Relaxed structures from a DFT study of SiFI3 adsorbed on Si-terminated MnP-type RhSi(011) (axes b < a < c)

They can include metastable forms and reference structures, such as a clean host or a free molecule. Learned potentials proposed many of the starting structures, and made any amorphous part.

A slab (FI3Rh48Si49), relaxed in rev-vdW-DF2 with the first 48 atoms held:
101
Lattice="13.2151 0 0 -5.5688 11.9845 0 0 0 25" pbc="T T F"
Si 12.645 1.027 6
Si 5.431 1.414 6
Si 7.949 4.023 6
Si 0.735 4.41 6
Si 3.253 7.019 6
Si 9.255 7.406 6
Si -1.443 10.016 6
Si 4.559 10.403 6
Rh 10.353 0.718 6.726
Rh 1.421 2.201 6.726
Rh 5.657 3.714 6.726
Rh 9.94 5.197 6.726
Rh 0.961 6.71 6.726
Rh 5.244 8.194 6.726
Rh -3.735 9.707 6.726
Rh 0.548 11.19 6.726
Rh 3.475 0.243 6.992
Rh 7.711 1.756 6.992
Rh -1.221 3.239 6.992
Rh 3.015 4.752 6.992
Rh 7.298 6.235 6.992
Rh -1.681 7.748 6.992
Rh 2.602 9.231 6.992
Rh 6.838 10.744 6.992
Si 3.701 2.543 7.718
Si 9.702 2.93 7.718
Si -0.995 5.539 7.718
Si 5.006 5.926 7.718
Si 7.524 8.535 7.718
Si 0.31 8.922 7.718
Si 2.828 11.531 7.718
Si -4.386 11.918 7.718
Si 0.161 2.173 8.795
Si 6.162 2.559 8.795
Si 8.68 5.169 8.795
Si 1.466 5.556 8.795
Si 3.984 8.165 8.795
Si -3.23 8.552 8.795
Si -0.712 11.161 8.795
Si 5.289 11.548 8.795
Rh 6.848 0.35 9.521
Rh 11.084 1.863 9.521
Rh 2.152 3.346 9.521
Rh 6.388 4.859 9.521
Rh -2.544 6.343 9.521
Rh 1.692 7.856 9.521
Rh 5.975 9.339 9.521
Rh -3.004 10.852 9.521
Rh 4.221 1.397 9.72
Rh 8.441 2.92 9.727
Rh 3.746 5.918 9.728
Rh 8.046 7.389 9.733
Rh -0.954 8.916 9.73
Rh 3.355 10.389 9.739
Rh 7.577 11.919 9.748
Rh -0.474 4.389 9.757
Si 9.102 0.713 10.474
Si 1.92 1.096 10.496
Si 4.422 3.707 10.477
Si 10.438 4.082 10.485
Si -0.272 6.712 10.474
Si 5.753 7.076 10.489
Si 8.252 9.702 10.49
Si 1.055 10.072 10.481
Si 11.684 0.757 11.601
Si 5.595 0.46 11.654
Si 0.974 3.453 11.664
Si 7.015 3.795 11.67
Si 9.435 6.457 11.661
Si 2.328 6.787 11.667
Si 4.755 9.445 11.668
Si -2.417 9.807 11.682
Rh 3.285 0.193 12.21
Rh 7.692 1.573 12.267
Rh -1.342 3.139 12.268
Rh 3.022 4.575 12.255
Rh 7.145 6.159 12.27
Rh -1.686 7.583 12.256
Rh 2.443 9.166 12.265
Rh 6.845 10.553 12.261
Rh 5.011 2.633 12.474
Rh 9.257 4.149 12.512
Rh 0.316 5.634 12.477
Rh 4.549 7.163 12.509
Rh 8.84 8.629 12.486
Rh -0.173 10.156 12.495
Rh 4.138 11.63 12.48
Rh 0.681 1.165 12.578
Si 5.236 4.938 13.049
Si -1.993 5.367 13.045
Si 0.546 7.943 13.022
Si 1.821 11.333 13.044
Si 9.907 1.936 13.063
Si 6.542 8.342 13.078
Si 2.739 2.327 13.199
Si -4.138 10.949 13.197
I -0.841 2.002 14.791
I -3.614 10.436 15.77
I 3.119 2.469 15.871
Si 1.348 0.781 17.178
F 2.343 0.452 18.424

A slab (FI3Rh48Si49), relaxed in rev-vdW-DF2 with the first 48 atoms held:
101
Lattice="13.2151 0 0 -5.5688 11.9845 0 0 0 25" pbc="T T F"
Si 12.645 1.027 6
Si 5.431 1.414 6
Si 7.949 4.023 6
Si 0.735 4.41 6
Si 3.253 7.019 6
Si 9.255 7.406 6
Si -1.443 10.016 6
Si 4.559 10.403 6
Rh 10.353 0.718 6.726
Rh 1.421 2.201 6.726
Rh 5.657 3.714 6.726
Rh 9.94 5.197 6.726
Rh 0.961 6.71 6.726
Rh 5.244 8.194 6.726
Rh -3.735 9.707 6.726
Rh 0.548 11.19 6.726
Rh 3.475 0.243 6.992
Rh 7.711 1.756 6.992
Rh -1.221 3.239 6.992
Rh 3.015 4.752 6.992
Rh 7.298 6.235 6.992
Rh -1.681 7.748 6.992
Rh 2.602 9.231 6.992
Rh 6.838 10.744 6.992
Si 3.701 2.543 7.718
Si 9.702 2.93 7.718
Si -0.995 5.539 7.718
Si 5.006 5.926 7.718
Si 7.524 8.535 7.718
Si 0.31 8.922 7.718
Si 2.828 11.531 7.718
Si -4.386 11.918 7.718
Si 0.161 2.173 8.795
Si 6.162 2.559 8.795
Si 8.68 5.169 8.795
Si 1.466 5.556 8.795
Si 3.984 8.165 8.795
Si -3.23 8.552 8.795
Si -0.712 11.161 8.795
Si 5.289 11.548 8.795
Rh 6.848 0.35 9.521
Rh 11.084 1.863 9.521
Rh 2.152 3.346 9.521
Rh 6.388 4.859 9.521
Rh -2.544 6.343 9.521
Rh 1.692 7.856 9.521
Rh 5.975 9.339 9.521
Rh -3.004 10.852 9.521
Rh 4.219 1.395 9.734
Rh 8.443 2.92 9.72
Rh -0.482 4.392 9.736
Rh 3.75 5.911 9.733
Rh 8.047 7.39 9.727
Rh -0.949 8.914 9.736
Rh 3.349 10.382 9.728
Rh 7.57 11.906 9.731
Si 9.136 0.708 10.467
Si 1.926 1.086 10.487
Si 4.44 3.686 10.517
Si 10.424 4.083 10.528
Si -0.267 6.7 10.484
Si 5.751 7.082 10.479
Si 8.254 9.698 10.488
Si 1.058 10.072 10.482
Si 5.622 0.487 11.645
Si 7.026 3.81 11.638
Si 11.719 0.814 11.661
Si 0.918 3.473 11.655
Si 9.456 6.471 11.656
Si 2.325 6.799 11.658
Si 4.758 9.47 11.661
Si -2.373 9.802 11.666
Rh 7.733 1.596 12.227
Rh 3.331 0.192 12.278
Rh -1.379 3.185 12.287
Rh 3.026 4.585 12.272
Rh 7.152 6.192 12.262
Rh -1.669 7.589 12.279
Rh 2.454 9.172 12.267
Rh 6.85 10.588 12.276
Rh 0.725 1.18 12.514
Rh 0.336 5.65 12.507
Rh 4.547 7.185 12.508
Rh 8.852 8.649 12.511
Rh -0.147 10.179 12.507
Rh 4.155 11.642 12.493
Rh 5.051 2.658 12.602
Rh 9.23 4.191 12.619
Si 2.707 2.37 13.046
Si 5.236 4.988 13.015
Si 0.561 7.96 13.041
Si 1.858 11.346 13.023
Si 9.956 1.954 13.056
Si -1.949 5.361 13.053
Si 6.545 8.363 13.053
Si -4.136 10.956 13.056
I 8.089 4.687 15.353
I 5.581 1.559 15.477
I 9.562 1.054 16.432
Si 7.608 2.548 16.525
F 7.271 2.831 18.067

A slab (FI3Rh48Si49), relaxed in rev-vdW-DF2 with the first 48 atoms held:
101
Lattice="13.2151 0 0 -5.5688 11.9845 0 0 0 25" pbc="T T F"
Si 12.645 1.027 6
Si 5.431 1.414 6
Si 7.949 4.023 6
Si 0.735 4.41 6
Si 3.253 7.019 6
Si 9.255 7.406 6
Si -1.443 10.016 6
Si 4.559 10.403 6
Rh 10.353 0.718 6.726
Rh 1.421 2.201 6.726
Rh 5.657 3.714 6.726
Rh 9.94 5.197 6.726
Rh 0.961 6.71 6.726
Rh 5.244 8.194 6.726
Rh -3.735 9.707 6.726
Rh 0.548 11.19 6.726
Rh 3.475 0.243 6.992
Rh 7.711 1.756 6.992
Rh -1.221 3.239 6.992
Rh 3.015 4.752 6.992
Rh 7.298 6.235 6.992
Rh -1.681 7.748 6.992
Rh 2.602 9.231 6.992
Rh 6.838 10.744 6.992
Si 3.701 2.543 7.718
Si 9.702 2.93 7.718
Si -0.995 5.539 7.718
Si 5.006 5.926 7.718
Si 7.524 8.535 7.718
Si 0.31 8.922 7.718
Si 2.828 11.531 7.718
Si -4.386 11.918 7.718
Si 0.161 2.173 8.795
Si 6.162 2.559 8.795
Si 8.68 5.169 8.795
Si 1.466 5.556 8.795
Si 3.984 8.165 8.795
Si -3.23 8.552 8.795
Si -0.712 11.161 8.795
Si 5.289 11.548 8.795
Rh 6.848 0.35 9.521
Rh 11.084 1.863 9.521
Rh 2.152 3.346 9.521
Rh 6.388 4.859 9.521
Rh -2.544 6.343 9.521
Rh 1.692 7.856 9.521
Rh 5.975 9.339 9.521
Rh -3.004 10.852 9.521
Rh 4.22 1.395 9.734
Rh 8.443 2.92 9.721
Rh -0.482 4.392 9.736
Rh 3.75 5.911 9.733
Rh 8.046 7.39 9.727
Rh -0.949 8.914 9.736
Rh 3.349 10.382 9.728
Rh 7.57 11.906 9.731
Si 9.136 0.708 10.468
Si 1.926 1.086 10.487
Si 4.44 3.685 10.516
Si 10.424 4.084 10.528
Si -0.267 6.7 10.484
Si 5.751 7.083 10.479
Si 8.255 9.698 10.488
Si 1.058 10.072 10.482
Si 5.623 0.487 11.644
Si 7.026 3.81 11.638
Si 11.719 0.814 11.661
Si 0.918 3.472 11.655
Si 9.457 6.471 11.655
Si 2.325 6.799 11.658
Si 4.758 9.47 11.661
Si -2.373 9.802 11.666
Rh 7.733 1.596 12.228
Rh 3.331 0.192 12.278
Rh -1.379 3.186 12.287
Rh 3.026 4.584 12.271
Rh 7.153 6.192 12.262
Rh -1.669 7.589 12.279
Rh 2.454 9.172 12.267
Rh 6.851 10.588 12.276
Rh 0.725 1.181 12.515
Rh 0.337 5.65 12.507
Rh 4.548 7.184 12.508
Rh 8.852 8.65 12.511
Rh -0.147 10.179 12.507
Rh 4.155 11.643 12.494
Rh 5.051 2.658 12.602
Rh 9.23 4.191 12.62
Si 2.708 2.37 13.046
Si 5.236 4.988 13.015
Si 0.561 7.96 13.041
Si 1.858 11.345 13.024
Si 9.956 1.955 13.057
Si -1.949 5.361 13.054
Si 6.545 8.363 13.053
Si -4.136 10.956 13.056
I 8.083 4.705 15.345
I 5.588 1.569 15.476
I 9.574 1.073 16.427
Si 7.616 2.564 16.523
F 7.281 2.848 18.064

A slab (FI3Rh48Si49), relaxed in rev-vdW-DF2 with the first 48 atoms held:
101
Lattice="13.2151 0 0 -5.5688 11.9845 0 0 0 25" pbc="T T F"
Si 12.645 1.027 6
Si 5.431 1.414 6
Si 7.949 4.023 6
Si 0.735 4.41 6
Si 3.253 7.019 6
Si 9.255 7.406 6
Si -1.443 10.016 6
Si 4.559 10.403 6
Rh 10.353 0.718 6.726
Rh 1.421 2.201 6.726
Rh 5.657 3.714 6.726
Rh 9.94 5.197 6.726
Rh 0.961 6.71 6.726
Rh 5.244 8.194 6.726
Rh -3.735 9.707 6.726
Rh 0.548 11.19 6.726
Rh 3.475 0.243 6.992
Rh 7.711 1.756 6.992
Rh -1.221 3.239 6.992
Rh 3.015 4.752 6.992
Rh 7.298 6.235 6.992
Rh -1.681 7.748 6.992
Rh 2.602 9.231 6.992
Rh 6.838 10.744 6.992
Si 3.701 2.543 7.718
Si 9.702 2.93 7.718
Si -0.995 5.539 7.718
Si 5.006 5.926 7.718
Si 7.524 8.535 7.718
Si 0.31 8.922 7.718
Si 2.828 11.531 7.718
Si -4.386 11.918 7.718
Si 0.161 2.173 8.795
Si 6.162 2.559 8.795
Si 8.68 5.169 8.795
Si 1.466 5.556 8.795
Si 3.984 8.165 8.795
Si -3.23 8.552 8.795
Si -0.712 11.161 8.795
Si 5.289 11.548 8.795
Rh 6.848 0.35 9.521
Rh 11.084 1.863 9.521
Rh 2.152 3.346 9.521
Rh 6.388 4.859 9.521
Rh -2.544 6.343 9.521
Rh 1.692 7.856 9.521
Rh 5.975 9.339 9.521
Rh -3.004 10.852 9.521
Rh 4.216 1.396 9.73
Rh 8.444 2.921 9.73
Rh -0.473 4.393 9.732
Rh 3.747 5.917 9.736
Rh 8.046 7.386 9.73
Rh -0.949 8.91 9.731
Rh 3.351 10.385 9.736
Rh 7.569 11.907 9.721
Si 9.124 0.709 10.477
Si 1.904 1.088 10.525
Si 4.43 3.703 10.484
Si 10.449 4.084 10.486
Si -0.265 6.703 10.485
Si 5.755 7.075 10.49
Si 8.258 9.697 10.469
Si 1.055 10.072 10.487
Si 11.727 0.805 11.636
Si 5.615 0.471 11.658
Si 0.939 3.464 11.657
Si 7.022 3.807 11.663
Si 9.451 6.464 11.663
Si 2.327 6.798 11.667
Si 4.755 9.459 11.662
Si -2.372 9.797 11.664
Rh 6.856 10.578 12.234
Rh 3.318 0.189 12.264
Rh 7.717 1.587 12.258
Rh -1.361 3.181 12.275
Rh 3.026 4.583 12.277
Rh 7.151 6.173 12.278
Rh -1.671 7.585 12.273
Rh 2.455 9.17 12.273
Rh 5.034 2.651 12.504
Rh 9.248 4.175 12.514
Rh 0.332 5.645 12.502
Rh 4.552 7.174 12.516
Rh 8.845 8.637 12.485
Rh -0.149 10.165 12.515
Rh 4.159 11.639 12.499
Rh 0.712 1.186 12.629
Si 9.936 1.961 13.013
Si 5.256 4.957 13.045
Si 0.558 7.952 13.046
Si 1.847 11.346 13.043
Si 2.751 2.353 13.058
Si -1.972 5.357 13.053
Si 6.552 8.354 13.055
Si -4.131 10.935 13.06
I -0.5 1.602 15.246
I -3.647 10.412 16.11
I 5.53 10.011 16.273
Si 7.416 11.53 16.66
F 7.466 11.9 18.219

A slab (FI3Rh48Si49), relaxed in rev-vdW-DF2 with the first 48 atoms held:
101
Lattice="13.2151 0 0 -5.5688 11.9845 0 0 0 25" pbc="T T F"
Si 12.645 1.027 6
Si 5.431 1.414 6
Si 7.949 4.023 6
Si 0.735 4.41 6
Si 3.253 7.019 6
Si 9.255 7.406 6
Si -1.443 10.016 6
Si 4.559 10.403 6
Rh 10.353 0.718 6.726
Rh 1.421 2.201 6.726
Rh 5.657 3.714 6.726
Rh 9.94 5.197 6.726
Rh 0.961 6.71 6.726
Rh 5.244 8.194 6.726
Rh -3.735 9.707 6.726
Rh 0.548 11.19 6.726
Rh 3.475 0.243 6.992
Rh 7.711 1.756 6.992
Rh -1.221 3.239 6.992
Rh 3.015 4.752 6.992
Rh 7.298 6.235 6.992
Rh -1.681 7.748 6.992
Rh 2.602 9.231 6.992
Rh 6.838 10.744 6.992
Si 3.701 2.543 7.718
Si 9.702 2.93 7.718
Si -0.995 5.539 7.718
Si 5.006 5.926 7.718
Si 7.524 8.535 7.718
Si 0.31 8.922 7.718
Si 2.828 11.531 7.718
Si -4.386 11.918 7.718
Si 0.161 2.173 8.795
Si 6.162 2.559 8.795
Si 8.68 5.169 8.795
Si 1.466 5.556 8.795
Si 3.984 8.165 8.795
Si -3.23 8.552 8.795
Si -0.712 11.161 8.795
Si 5.289 11.548 8.795
Rh 6.848 0.35 9.521
Rh 11.084 1.863 9.521
Rh 2.152 3.346 9.521
Rh 6.388 4.859 9.521
Rh -2.544 6.343 9.521
Rh 1.692 7.856 9.521
Rh 5.975 9.339 9.521
Rh -3.004 10.852 9.521
Rh 4.23 1.407 9.748
Rh -0.468 4.39 9.73
Rh 3.747 5.915 9.72
Rh 8.048 7.389 9.728
Rh -0.948 8.918 9.739
Rh 3.351 10.383 9.727
Rh 7.57 11.908 9.733
Rh 8.44 2.917 9.757
Si 9.132 0.7 10.485
Si 1.934 1.085 10.49
Si 4.445 3.701 10.496
Si 10.461 4.08 10.474
Si -0.266 6.698 10.481
Si 5.758 7.071 10.477
Si 8.252 9.697 10.489
Si 1.071 10.053 10.473
Si 5.591 0.429 11.601
Si 11.708 0.791 11.661
Si 0.957 3.439 11.682
Si 6.981 3.836 11.664
Si 9.434 6.47 11.667
Si 2.319 6.766 11.654
Si 4.745 9.46 11.67
Si -2.394 9.791 11.668
Rh 3.051 4.559 12.21
Rh 3.299 0.169 12.262
Rh 7.671 1.604 12.268
Rh -1.368 3.164 12.255
Rh 7.135 6.166 12.255
Rh -1.673 7.576 12.265
Rh 2.445 9.136 12.267
Rh 6.834 10.573 12.27
Rh 0.713 1.166 12.485
Rh 9.236 4.159 12.477
Rh 0.328 5.621 12.495
Rh 4.535 7.152 12.474
Rh 8.839 8.642 12.509
Rh -0.152 10.151 12.48
Rh 4.122 11.641 12.512
Rh 5.029 2.607 12.579
Si 9.967 1.952 13.045
Si -1.983 5.34 13.022
Si 0.555 7.925 13.044
Si 6.531 8.328 13.049
Si -4.146 10.946 13.078
Si 1.841 11.298 13.062
Si 2.717 2.359 13.197
Si 5.215 4.963 13.2
I 6.431 1.581 14.791
I 2.027 2.626 15.768
I 5.183 5.37 15.871
Si 4.398 3.051 17.176
F 3.683 3.816 18.425
